Relaxed surfaces of SiNF (Pca21)

Miller indices refer to the conventional cell with roughly a = 5.5 Å, b = 5.9 Å, c = 4.8 Å. A slab's termination, or an adsorbate's site, needn't be the most stable one. Unless it was free, the lattice is the bulk crystal's, which may come from another functional.

A (010) slab (8 F, 8 N and 8 Si atoms), relaxed in r2SCAN:
24
Lattice="4.9179 0 0 0 5.6016 0 0 0 23.2478" pbc="T T F"
F 3.658 0.38 6.828
F 1.199 2.421 6.828
Si 3.824 0.592 8.383
Si 1.365 2.208 8.383
N 0.577 0.719 8.784
N 3.036 2.081 8.784
N 0.573 3.522 9.171
N 3.032 4.88 9.171
Si 3.824 3.396 9.573
Si 1.365 5.006 9.573
F 3.657 3.211 11.134
F 1.198 5.191 11.134
F 3.657 0.411 12.113
F 1.198 2.39 12.113
Si 3.824 0.595 13.675
Si 1.365 2.205 13.675
N 0.573 0.721 14.076
N 3.032 2.08 14.076
N 0.577 3.52 14.464
N 3.036 4.882 14.464
Si 3.824 3.393 14.865
Si 1.365 5.009 14.865
F 3.658 3.181 16.42
F 1.199 5.221 16.42
